Relaxed structures: Hf3Ru on amorphous Al2O3

The learned potential PET-MAD made the oxide and the electrode by melting and quenching. DFT then relaxed the atoms toward forces of 0.1 eV/Å.

A periodic stack of oxide and electrode (Al58Hf45O87Ru15), relaxed in r2SCAN:
205
Lattice="10.5 0 0 0 10.5 0 0 0 26.6687" pbc="T T T"
O 10.198 10.374 0.041
Al 9.853 3.567 0.36
O 7.099 6.233 0.514
O 1.91 6.103 0.626
Al 0.285 6.528 0.741
O 9.14 2.125 1.112
O 6.724 3.706 1.212
O 4.295 4.893 1.193
O 4.756 1.923 1.286
Al 7.332 2.006 1.326
O 10.021 5.017 1.431
O 6.822 0.33 1.54
O 2.09 3.53 1.505
O 2.456 9.581 1.472
Al 5.059 0.094 1.581
Al 10.006 0.634 1.633
Al 7.368 9.152 1.713
Al 5.105 3.504 1.936
O 5.574 8.78 1.891
Al 2.726 5.335 1.97
O 0.233 7.779 2.05
O 0.998 1.264 2.265
Al 7.149 6.134 2.289
Al 1.847 8.326 2.517
O 7.978 7.667 2.613
O 8.937 10.01 2.614
O 3.077 7.105 2.727
Al 2.376 0.376 3.024
Al 4.697 7.765 3.004
O 4.152 0.175 3.132
Al 1.558 2.947 3.082
O 7.59 2.114 3.208
O 7.939 4.838 3.219
Al 9.672 4.813 3.195
O 5.67 6.321 3.224
Al 9.53 7.886 3.382
O 10.435 3.342 3.727
O 5.419 3.66 3.678
O 2.304 4.598 3.658
O 1.544 9.512 3.87
Al 8.05 0.578 3.975
O 10.009 6.243 4.093
O 2.397 1.82 4.163
Al 7.258 3.527 4.351
Al 5.277 5.185 4.536
O 4.604 8.533 4.596
Al 4.914 10.293 4.707
O 6.624 10.448 4.662
O 9.689 0.688 4.803
O 9.899 8.434 5.027
Al 9.933 2.41 5.192
Al 0.352 9.875 5.212
O 3.932 5.959 5.324
Al 2.508 4.907 5.413
O 8.388 2.988 5.57
O 6.604 4.885 5.588
Al 10.194 6.791 5.826
O 3.727 0.371 5.946
Al 2.652 1.905 5.937
Al 4.36 7.526 5.995
O 0.853 2.446 6.214
O 1.254 5.919 6.196
O 3.303 3.535 6.291
O 8.767 6.542 6.8
O 5.874 7.302 6.813
O 1.099 10.016 6.764
Al 7.097 5.862 7.017
O 3.108 8.153 7.019
Al 2.86 9.994 7.365
Hf 1.889 6.668 8.137
Hf 0.696 2.434 8.267
Hf 3.892 3.249 8.505
Hf 8.965 7.251 8.841
Hf 5.601 7.755 8.819
Hf 0.328 9.58 8.898
Ru 2.542 1.125 9.312
Hf 7.687 2.225 9.257
Ru 7.928 10.131 9.648
Ru 3.216 8.624 9.666
Ru 1.791 4.13 9.893
Hf 6.933 5.326 9.887
Hf 5.064 0.311 10.043
Hf 9.769 4.557 10.055
Hf 3.929 5.575 10.44
Ru 5.553 3.062 10.68
Hf 1.198 7.016 10.945
Hf 10.321 1.478 11.039
Hf 7.129 8.369 11.299
Ru 9.938 9.061 11.377
Hf 2.005 10.041 11.597
Hf 3.185 2.439 11.803
Hf 7.578 0.858 11.952
Hf 4.225 8.221 12.122
Ru 8.016 3.58 12.152
Hf 9.144 6.607 12.528
Hf 6.152 5.561 12.572
Ru 5.034 0.37 12.812
Hf 0.197 3.918 12.751
Hf 3.015 5.209 13.472
Ru 1.355 1.805 13.735
Hf 5.921 2.683 13.731
Hf 1.717 7.934 13.795
Hf 10.186 10.117 13.766
Hf 7.001 9.668 14.211
Ru 0.509 5.855 14.485
Hf 2.967 0.012 14.634
Ru 6.881 7.001 14.615
Hf 8.76 1.858 14.75
Hf 8.256 4.66 14.872
Hf 4.523 8.2 15.259
Hf 3.398 2.833 15.385
Hf 5.184 5.322 15.627
Hf 9.273 7.526 15.595
Hf 0.578 3.664 15.804
Ru 1.272 8.87 16.329
Ru 6.536 3.094 16.445
Hf 5.485 0.655 16.505
Hf 8.631 10.307 16.675
Hf 2.279 6.324 16.753
Hf 0.906 0.875 16.928
Ru 10.066 5.633 17.397
Hf 6.772 8.274 17.356
Hf 8.856 2.648 17.859
Hf 7.33 5.421 17.89
Ru 4.798 6.587 17.937
Hf 3.391 9.224 17.983
Hf 4.45 3.929 18.154
Hf 10.051 8.135 18.341
Hf 1.279 3.939 18.733
O 3.018 3.063 19.401
Al 2.536 1.372 19.803
O 8.504 2.152 19.842
Al 9.381 5.274 19.833
Al 3.064 6.227 19.774
O 7.562 5.234 19.975
O 3.844 8.922 20.03
O 10.436 3.782 20.262
O 6.998 10.082 20.337
O 9.929 8.487 20.402
Al 8.074 8.595 20.427
Al 5.987 5.968 20.617
Al 5.471 9.261 20.59
Al 7.409 1.206 20.846
O 0.929 1.277 20.827
O 2.026 7.31 20.791
O 4.25 5.681 21.042
O 6.371 7.717 20.987
Al 9.896 2.135 21.057
O 9.956 5.97 21.382
Al 0.409 7.456 21.47
O 6.042 1.883 21.58
O 3.227 1.45 21.661
Al 3.21 8.463 21.684
O 8.883 0.776 21.868
O 1.965 4.742 22.169
O 4.767 9.608 22.19
Al 1.757 0.747 22.285
Al 0.295 4.625 22.251
O 8.204 8.543 22.31
O 1.883 9.469 22.287
Al 4.618 2.108 22.502
O 6.504 5.769 22.504
O 10.054 3.048 22.594
Al 3.457 5.342 22.74
O 4.606 3.825 22.976
O 3.576 7.289 22.972
Al 6.942 7.441 22.975
Al 8.668 10.045 23.077
O 0.398 7.58 23.279
Al 6.188 4.374 23.506
O 7.493 3.218 23.692
Al 5.548 10.052 23.688
O 7.218 0.142 23.882
O 1.094 0.582 23.904
O 10.064 5.082 23.907
Al 1.08 9.167 23.873
O 4.824 1.169 24.125
Al 9.254 3.502 24.146
O 5.92 8.386 24.225
Al 9.691 6.715 24.332
O 9.748 9.467 24.371
O 7.912 6.95 24.507
Al 7.497 1.696 24.628
O 3.237 5.57 24.637
Al 3.577 7.332 24.735
O 9.244 1.758 24.812
O 2.412 8.773 25.14
O 5.908 4.731 25.24
Al 0.339 1.184 25.413
Al 6.582 7.486 25.798
O 3.781 3.179 25.872
O 8.697 4.151 25.873
Al 4.849 1.696 25.964
O 0.622 2.984 25.966
Al 4.269 5.057 25.979
O 4.8 7.001 26.006
O 10.094 7.348 26.011
Al 9.324 8.993 26.013
O 6.642 1.893 26.115
O 2.042 1.022 26.238
Al 7.144 4.636 26.45
Al 2.799 9.96 26.455
O 4.496 10.44 26.5
Al 2.259 2.746 26.616
O 7.695 8.768 26.634

A periodic stack of oxide and electrode (Al58Hf45O87Ru15), relaxed in r2SCAN:
205
Lattice="10.5 0 0 0 10.5 0 0 0 27.0849" pbc="T T T"
O 6.088 3.487 0.138
O 3.517 4.175 0.305
O 8.861 4.854 0.385
O 6.121 5.923 0.393
O 3.998 1.351 0.571
Al 5.749 1.838 0.62
Al 2.796 2.63 0.722
Al 2.841 5.778 0.779
O 1.724 9.982 0.838
Al 3.498 10.098 0.762
O 1.053 6.144 0.906
Al 0.985 8.081 0.91
Al 7.156 4.626 1.048
Al 5.72 7.604 1.043
O 9.678 8.074 1.158
O 3.99 7.14 1.353
Al 10.024 5.515 1.589
O 4.949 9.526 1.623
O 10.409 1.279 1.744
O 7.909 9.721 2.079
O 6.307 1.469 2.257
O 2.286 2.773 2.404
O 6.668 7.499 2.527
O 1.876 8.126 2.537
Al 9.252 0.25 2.647
Al 6.265 10.185 2.574
O 7.358 4.095 2.703
O 2.782 5.514 2.704
Al 0.571 2.526 2.839
O 0.071 4.266 2.804
Al 8.574 8.071 2.833
O 9.065 6.28 2.89
Al 3.307 7.162 2.988
O 9.97 9.319 3.409
Al 3.025 4.013 3.543
Al 7.096 2.484 3.646
O 8.544 1.371 3.772
O 4.653 3.755 3.905
Al 0.908 8.573 3.905
Al 8.078 5.088 4.161
O 6.011 9.545 4.176
Al 0.515 5.306 4.322
Al 6.264 7.637 4.27
O 4.157 7.727 4.428
O 0.497 2.022 4.543
O 8.031 8.08 4.581
O 1.048 7 4.748
O 1.821 4.231 4.879
O 6.012 1.748 4.985
O 8.058 3.414 4.96
O 6.662 5.945 4.961
O 1.691 9.595 5.09
Al 9.317 2.17 5.319
O 9.538 5.394 5.26
Al 4.907 3.082 5.464
Al 5.96 0.091 5.583
Al 3.307 8.855 5.588
O 3.328 2.413 5.968
Al 1.517 2.721 5.953
O 4.255 10.247 5.994
Al 8.258 8.498 6.24
Al 0.45 10.315 6.323
O 9.469 0.754 6.394
Al 0.932 7.387 6.533
O 10.113 8.649 6.549
O 7.277 9.971 6.567
O 10.358 3.229 6.728
O 5.53 4.125 6.733
Al 6.714 5.561 6.821
O 1.608 1.015 7.01
Al 9.573 4.925 7.008
O 2.542 8.031 6.97
Al 3.603 1.031 7.141
O 7.123 7.405 7.109
O 0.605 5.917 7.348
Hf 8.207 0.391 8.238
Hf 5.295 3.387 8.68
Hf 9.869 2.923 8.987
Hf 6.399 7.814 9.042
Hf 3.188 8.446 8.971
Hf 1.8 0.921 9.227
Hf 1.13 5.373 9.293
Hf 5.109 0.315 9.434
Hf 7.945 5.087 9.559
Ru 7.421 2.29 9.904
Ru 2.761 3.349 9.966
Ru 9.876 0.771 10.41
Hf 4.112 5.83 10.537
Ru 7.451 9.742 10.482
Hf 9.827 8.546 10.579
Ru 1.788 7.305 10.839
Ru 7.754 6.824 11.493
Hf 4.921 8.767 11.494
Hf 0.849 2.573 11.648
Ru 5.487 3.755 11.589
Hf 3.858 1.767 11.733
Hf 1.955 9.87 11.922
Hf 0.033 5.719 12.193
Hf 6.797 0.941 12.286
Hf 8.117 3.616 12.272
Hf 5.724 5.936 13.149
Hf 9.824 0.204 13.185
Hf 2.802 4.328 13.169
Hf 2.95 7.276 13.235
Ru 10.355 8.12 13.248
Hf 7.468 8.676 13.297
Ru 2.096 1.503 13.874
Hf 4.502 10.4 14.018
Hf 5.384 2.958 14.155
Hf 10.341 3.276 14.436
Hf 8.516 5.839 14.422
Hf 1.649 9.553 15.095
Hf 7.921 1.146 15.345
Ru 4.092 8.282 15.38
Hf 1.032 6.435 15.469
Hf 9.214 8.686 15.806
Hf 4.055 5.617 15.902
Ru 0.003 1.254 16.085
Hf 2.674 2.769 16.112
Hf 6.543 7.289 16.148
Hf 6.73 4.181 16.518
Ru 0.477 4.233 16.759
Hf 5.629 10.303 16.896
Ru 3.02 0.347 17.042
Hf 9.006 5.88 17.392
Hf 3.132 8.253 17.831
Ru 0.42 7.482 17.878
Hf 9.297 2.749 18.029
Hf 0.507 10.01 17.979
Ru 8.172 0.407 18.1
Hf 2.372 5.065 18.398
Hf 4.664 2.918 18.459
Hf 5.474 5.838 18.664
Hf 8.045 8.467 18.701
Hf 1.805 2.148 19.067
Al 6.716 0.985 19.879
O 3.478 8.901 19.897
O 0.918 0.075 20.032
O 10.175 2.538 19.971
Al 9.651 0.73 20.123
O 5.472 2.236 20.24
O 6.758 7.869 20.245
O 1.958 5.439 20.332
O 4.63 6.481 20.502
Al 0.421 6.612 20.482
Al 4.991 8.222 20.538
Al 2.027 9.373 20.785
Al 3.584 5.142 21.036
O 9.348 7.566 21.219
O 1.827 2.757 21.351
O 1.471 7.811 21.445
Al 0.142 3.388 21.505
Al 7.621 7.2 21.653
O 9.326 0.286 21.799
O 6.794 0.842 21.776
O 10.498 5.138 21.939
Al 5.498 2.31 22.034
O 5.147 9.226 21.972
O 4.285 3.767 22.177
Al 9.345 9.062 22.239
O 6.957 5.8 22.312
O 2.334 10.187 22.386
O 9.543 2.79 22.688
O 3.195 5.906 22.745
O 7.715 8.623 22.749
Al 8.234 1.672 22.759
Al 2.836 2.422 22.772
O 4.229 1.297 22.853
O 6.863 2.992 22.99
Al 2.065 7.222 22.982
Al 6.62 9.952 22.986
Al 3.979 9.906 23.122
O 0.098 9.146 23.404
Al 7.034 4.662 23.574
Al 1.085 0.063 23.688
Al 4.035 4.734 23.718
Al 10.209 5.328 23.69
O 1.452 1.752 23.789
O 0.704 6.765 24.025
O 3.071 8.359 23.964
O 7.856 0.517 24.093
O 5.418 9.856 24.299
O 2.944 3.545 24.353
O 8.548 5.045 24.441
O 5.52 4.809 24.68
Al 0.243 8.321 25.02
Al 1.46 2.939 25.087
O 0.309 4.251 25.079
O 0.835 10.266 25.41
O 9.179 7.993 25.585
Al 3.15 7.864 25.66
Al 8.114 0.979 25.779
Al 9.189 4.142 25.842
O 8.734 2.532 25.951
Al 5.714 9.696 25.996
O 3.67 6.224 26.089
O 1.52 7.943 26.29
Al 5.023 4.92 26.449
O 4.039 9.221 26.389
O 6.459 0.733 26.515
O 1.462 2.175 26.709
O 9.172 10.486 26.831
O 6.741 8.537 26.877
Al 0.499 0.537 27.035
Al 8.582 8.764 26.977

A periodic stack of oxide and electrode (Al58Hf45O87Ru15), relaxed in r2SCAN:
205
Lattice="10.5 0 0 0 10.5 0 0 0 27.1401" pbc="T T T"
O 10.181 7.079 0.114
O 5.924 10.001 0.107
O 6.822 3.835 0.173
Al 5.116 3.799 0.328
Al 5.842 8.29 0.265
O 0.349 1.357 0.654
O 7.551 7.829 0.711
Al 5.727 1.007 0.848
Al 0.586 3.135 0.787
Al 2.364 5.149 0.84
O 4.228 7.991 0.947
O 0.513 9.242 1.254
Al 7.887 3.254 1.407
O 7.38 1.49 1.524
O 2.199 3.431 1.546
O 9.635 3.622 1.684
Al 0.266 7.517 1.897
O 1.632 6.336 1.95
Al 0.692 0.288 2.108
O 4.788 3.79 2.126
O 4.616 1.178 2.225
O 5.992 6.619 2.396
Al 3.405 2.558 2.532
Al 7.649 7.393 2.517
O 9.276 6.59 2.562
Al 4.399 7.458 2.59
Al 8.05 0.359 2.772
O 2.229 0.761 2.768
O 7.577 4.356 2.763
Al 5.918 4.904 2.922
O 7.515 9.151 3.015
O 9.788 0.438 3.122
Al 9.381 4.846 3.214
Al 3.759 0.059 3.286
O 3.602 6.188 3.53
O 4.289 8.902 3.614
O 0.687 4.739 3.786
Al 1.77 6.228 3.845
O 0.854 7.801 3.892
O 7.669 1.053 4.3
O 2.912 2.887 4.26
O 5.748 5.068 4.636
O 7.47 7.101 4.573
Al 1.21 3.299 4.705
Al 7.571 8.808 4.823
O 4.296 0.602 4.858
O 10.187 2.427 4.94
Al 9.563 0.711 5.045
O 8.829 4.737 5.006
Al 4.224 5.803 5.242
O 9.151 9.322 5.231
Al 0.3 8.733 5.341
Al 7.298 5.547 5.404
Al 4.595 9.189 5.446
Al 4.001 2.204 5.639
O 2.407 6.01 5.64
O 0.744 10.482 5.596
O 6.314 9.668 5.727
Al 6.812 0.941 5.817
O 4.573 7.388 6.039
Al 9.628 3.662 6.239
O 3.023 9.379 6.243
O 5.717 2.257 6.273
O 4.034 4.149 6.331
O 1.033 3.838 6.421
O 8.438 1.063 6.593
Al 1.962 0.167 6.912
O 2.885 1.712 6.936
O 0.674 7.866 6.873
Al 2.436 4.771 7.026
O 6.833 4.894 6.98
Hf 2.754 7.636 7.282
Al 5.517 3.682 7.469
Hf 8.83 1.356 8.524
Hf 10.456 6.843 8.573
Hf 7.96 4.946 8.744
Hf 0.331 3.778 8.838
Hf 3.025 2.02 9.028
Ru 2.5 5.675 9.205
Hf 4.987 6.762 9.307
Hf 0.479 9.939 9.428
Hf 7.69 8.564 9.633
Hf 6.167 0.825 9.933
Hf 3.592 9.561 9.92
Hf 5.413 3.845 10.419
Ru 0.741 1.812 10.562
Ru 7.06 6.146 10.917
Ru 9.803 7.991 10.895
Hf 8.309 2.921 10.994
Hf 1.905 7.452 11.048
Hf 2.469 3.985 11.326
Hf 10.065 5.385 11.547
Hf 8.632 0.029 11.778
Hf 3.962 1.342 11.941
Hf 5.818 9.196 11.993
Hf 1.333 10.308 12.204
Hf 4.638 6.272 12.39
Ru 6.517 1.772 12.598
Hf 0.04 2.514 13.005
Hf 8.048 7.545 13.015
Hf 7.136 4.59 13.182
Ru 1.725 5.551 13.156
Ru 4.533 3.808 13.28
Hf 3.321 8.694 13.705
Hf 0.474 7.758 13.782
Hf 2.428 3.103 14.619
Ru 2.197 0.434 14.682
Hf 7.318 9.945 14.659
Hf 8.138 2.308 14.933
Hf 4.853 1.077 14.959
Hf 10.243 10.402 15.022
Hf 5.833 7.346 15.129
Hf 3.071 6.079 15.236
Hf 10.339 4.974 15.301
Ru 7.732 5.037 15.648
Hf 5.296 4.205 15.812
Hf 8.874 7.723 16.114
Ru 0.408 2.356 16.242
Ru 3.813 9.159 16.34
Hf 1.348 7.799 16.799
Ru 6.589 2.101 17.033
Ru 3.515 2.367 16.952
Hf 8.465 0.233 17.299
Hf 1.905 0.399 17.309
Ru 6.606 8.379 17.375
Hf 1.79 4.543 17.813
Hf 9.216 3.373 17.873
Ru 9.904 5.952 17.93
Hf 5.267 0.001 17.982
Hf 7.164 5.794 17.999
Hf 4.279 7.131 17.96
Hf 5.126 3.421 18.748
O 9.005 2.744 19.988
O 2.038 4.694 19.978
O 3.837 7.51 19.996
Al 7.574 3.826 20.072
O 5.329 10.13 20.108
Al 2.34 6.468 20.184
O 6.066 2.647 20.517
O 0.971 7.477 20.612
Al 8.923 6.466 20.728
Al 6.33 0.866 20.912
O 1.002 2.075 20.898
Al 4.208 8.988 20.907
O 2.651 9.955 20.883
O 10.294 10.273 21.023
Al 9.748 1.597 21.148
Al 1.091 9.103 21.136
O 8.308 8.033 21.224
O 8.001 0.605 21.326
O 3.402 2.493 21.334
Al 1.925 3.549 21.289
O 7.734 5.11 21.307
Al 2.344 1.064 21.542
Al 8.784 9.564 21.75
O 4.992 4.785 21.986
Al 4.978 2.964 22.052
O 2.615 6.243 22.086
O 9.913 6.173 22.279
O 5.39 0.996 22.395
O 4.487 8.391 22.575
Al 6.732 4.893 22.729
Al 1.025 6.848 22.662
Al 4.287 6.265 22.81
O 9.758 2.257 22.926
O 6.718 3.09 22.926
O 1.044 8.609 22.862
O 1.664 0.681 23.142
O 1.71 3.617 23.099
O 6.106 6.382 23.451
O 9.193 9.771 23.501
Al 8.268 2.763 23.708
O 4.504 2.952 23.887
Al 9.345 5.939 23.941
Al 5.698 1.625 24.022
Al 0.923 2.106 23.966
O 8.337 4.529 24.039
Al 0.494 9.914 23.961
Al 4.782 9.318 24.107
Al 3.064 3.846 24.281
O 3.654 5.552 24.431
O 0.523 6.185 24.452
O 6.592 9.109 24.452
O 7.424 1.375 24.618
Al 6.754 7.342 24.715
O 4.54 0.452 24.772
Al 8.059 10.201 24.805
O 0.098 0.948 25.076
O 8.463 7.115 25.06
O 3.792 8.324 25.182
O 2.31 2.542 25.29
O 0.898 9.063 25.509
Al 3.423 1.264 25.935
Al 3.988 6.543 25.921
O 5.739 7.018 26.104
Al 0.757 6.239 26.171
Al 2.486 8.781 26.291
O 8.96 9.72 26.282
O 2.314 6.941 26.584
Al 0.282 10.457 26.579
Al 8.836 7.982 26.66
O 2.524 10.497 26.735
O 4.7 2.131 26.922
O 0.973 4.616 26.894
O 3.933 5.058 27.074

A periodic stack of oxide and electrode (Al58Hf45O87Ru15), relaxed in r2SCAN:
205
Lattice="10.5 0 0 0 10.5 0 0 0 27.838" pbc="T T T"
Al 3.727 1.42 0.033
O 5.632 7.673 0.151
O 5.093 0.102 0.321
Al 1.98 5.751 0.291
Al 9.169 5.613 0.481
Al 4.449 8.986 0.53
Al 9.875 9.988 0.507
Al 6.099 3.395 0.644
O 8.553 3.897 0.748
O 1.218 9.928 0.695
Al 6.778 0.198 0.805
O 9.889 1.212 0.847
O 0.322 5.269 0.819
O 7.046 1.932 0.927
O 2.087 7.382 1.052
O 8.097 6.783 1.173
Al 1.286 1.148 1.366
Al 6.346 6.528 1.388
O 5.614 4.895 1.578
Al 8.736 2.269 1.658
O 3.153 1.357 1.831
O 2.448 4.824 1.835
O 9.576 8.902 1.838
O 4.032 9.047 2.257
O 6.851 9.644 2.263
Al 0.782 4.37 2.365
O 0.752 2.611 2.49
Al 4.029 4.909 2.546
Al 8.071 8.219 2.531
Al 2.808 7.776 2.597
O 4.086 6.61 3.049
O 6.601 7.22 2.998
O 0.788 0.15 3.18
O 8.311 1.763 3.225
Al 0.085 9.067 3.29
Al 5.372 9.745 3.307
Al 3.812 1.899 3.379
O 10.236 4.814 3.648
O 5.333 0.974 3.667
O 4.104 3.643 3.706
O 1.5 7.991 3.77
O 9.063 8.31 4.044
Al 0.851 1.657 4.056
Al 5.35 7.117 4.231
Al 7.026 1.583 4.372
O 2.52 1.991 4.583
O 5.25 8.787 4.775
O 2.603 5.58 4.974
O 6.645 3.072 5.054
Al 2.794 3.823 5.225
Al 1.622 6.946 5.286
O 10.284 1.552 5.414
Al 10.245 4.775 5.396
O 5.707 5.898 5.384
O 7.442 0.305 5.593
O 10.432 6.519 5.682
Al 9.262 7.827 5.705
O 1.106 3.718 5.85
Al 5.717 4.151 5.909
Al 9.121 0.437 6.167
O 10.038 9.362 6.222
O 4.107 3.513 6.469
O 7.929 7.392 6.701
O 1.909 7.907 6.726
O 9.369 4.077 6.838
Al 0.1 2.621 6.933
Al 6.315 6.605 6.98
Hf 5.681 9.831 7.032
O 6.586 4.754 7.372
O 9.346 1.444 7.617
Al 0.822 9.131 7.572
Hf 3.581 2.109 7.953
O 1.522 2.214 8.041
Al 8.26 4.467 8.266
Hf 2.705 7.008 8.464
Ru 5.094 7.854 8.653
Hf 8.005 8.196 8.749
Hf 5.18 5.052 9.132
Hf 8.401 0.779 9.28
Ru 5.977 0.049 9.436
Ru 0.018 9.261 9.791
Hf 3.493 9.752 9.824
Hf 1.148 1.287 9.939
Ru 4.651 2.565 10.247
Ru 7.637 6.116 10.17
Hf 10.363 6.808 10.415
Hf 7.09 3.322 10.842
Hf 2.597 4.115 10.855
Hf 9.865 3.919 10.969
Hf 5.781 7.981 11.228
Ru 9.456 1.123 11.48
Hf 2.789 7.062 11.552
Ru 5.103 5.396 11.657
Hf 8.67 8.888 11.833
Hf 6.506 0.595 12.094
Hf 3.507 1.236 12.275
Hf 1.101 9.629 12.297
Hf 7.753 5.917 12.821
Hf 1.029 2.376 12.899
Ru 3.787 9.091 12.868
Ru 8.572 3.162 13.135
Hf 0.418 5.765 13.301
Hf 5.226 3.619 13.36
Ru 2.745 4.653 13.509
Ru 6.928 8.976 13.761
Hf 9.294 0.404 13.996
Hf 4.73 6.877 13.97
Ru 1.962 0.391 14.495
Hf 6.996 2.025 14.939
Hf 9.451 7.96 14.859
Hf 4.872 10.226 14.967
Hf 2.071 8.305 15.08
Hf 10.32 3.349 15.309
Hf 7.821 4.825 15.637
Hf 3.058 2.399 15.775
Hf 2.045 5.407 15.956
Hf 5.05 4.914 16.151
Hf 6.792 7.656 16.26
Ru 7.778 10.456 16.289
Hf 0.489 0.473 16.693
Ru 5.575 2.544 17.111
Ru 3.292 9.695 17.152
Hf 9.737 5.951 17.435
Hf 8.411 2.529 17.542
Hf 4.028 7.199 17.529
Hf 8.935 8.957 17.83
Hf 0.998 3.272 17.904
Hf 5.773 10.492 17.889
Hf 1.299 8.358 18.283
Hf 6.906 5.486 18.479
Hf 3.884 3.891 18.605
Hf 2.784 1.077 18.74
O 8.714 5.757 19.522
Al 9.781 4.305 20.147
Al 9.863 7.08 20.159
O 0.851 8.269 20.369
O 3.914 3.827 20.636
O 2.688 1.209 20.849
Al 2.102 2.97 20.849
O 0.26 2.798 20.86
O 0.26 5.674 20.971
O 8.62 7.935 21.217
O 8.664 0.624 21.349
O 6.414 5.878 21.311
O 8.498 3.736 21.454
Al 4.841 4.97 21.56
Al 9.357 2.149 21.7
Al 1.778 5.689 21.895
O 3.569 6.205 21.926
Al 1.286 8.715 21.969
Al 8.851 9.56 21.987
Al 3.547 0.574 22.243
Al 7.318 4.668 22.335
Al 7.127 7.377 22.271
O 2.924 9.326 22.307
O 1.994 4.009 22.398
O 5.784 3.816 22.694
O 5.442 8 22.779
O -0.001 9.583 22.785
O 5.181 0.372 22.883
O 1.449 7.164 22.893
Al 3.693 7.731 22.889
O 7.603 9.055 23.143
O 3.474 2.041 23.261
O 7.792 6.051 23.444
O 9.546 2.214 23.48
Al 5.984 9.519 23.616
Al 5.249 2.338 23.772
Al 2.763 3.59 24.009
O 10.204 5.141 24.436
O 6.747 1.744 24.513
O 2.423 5.364 24.543
Al 10.32 3.387 24.585
Al 0.954 6.453 24.596
O 3.277 7.948 24.632
Al 0.046 9.446 24.559
Al 8.414 1.489 24.685
O 10.085 7.684 24.692
O 1.421 2.736 24.946
Al 8.798 6.394 24.925
O 4.342 3.501 24.95
O 9.071 10.354 25.095
O 1.546 10.149 25.204
O 5.424 9.166 25.327
Al 3.561 9.548 25.523
O 5.066 6.166 25.694
Al 3.27 6.43 25.712
O 9.096 2.767 25.809
O 7.659 7.67 25.776
Al 1.956 1.3 25.866
O 3.652 0.781 26.026
Al 5.937 7.605 26.123
Al 8.579 9.074 26.276
Al 4.74 4.327 26.435
O 1.546 6.885 26.429
O 8.839 5.503 26.563
Al 8.206 3.872 26.78
O 6.502 4.122 26.894
O 10.195 8.826 26.977
O 3.341 5.256 27.134
O 3.252 8.802 27.108
Al 1.475 8.472 27.511
O 1.92 1.759 27.561
O 8.027 9.981 27.659
O 4.559 2.961 27.802
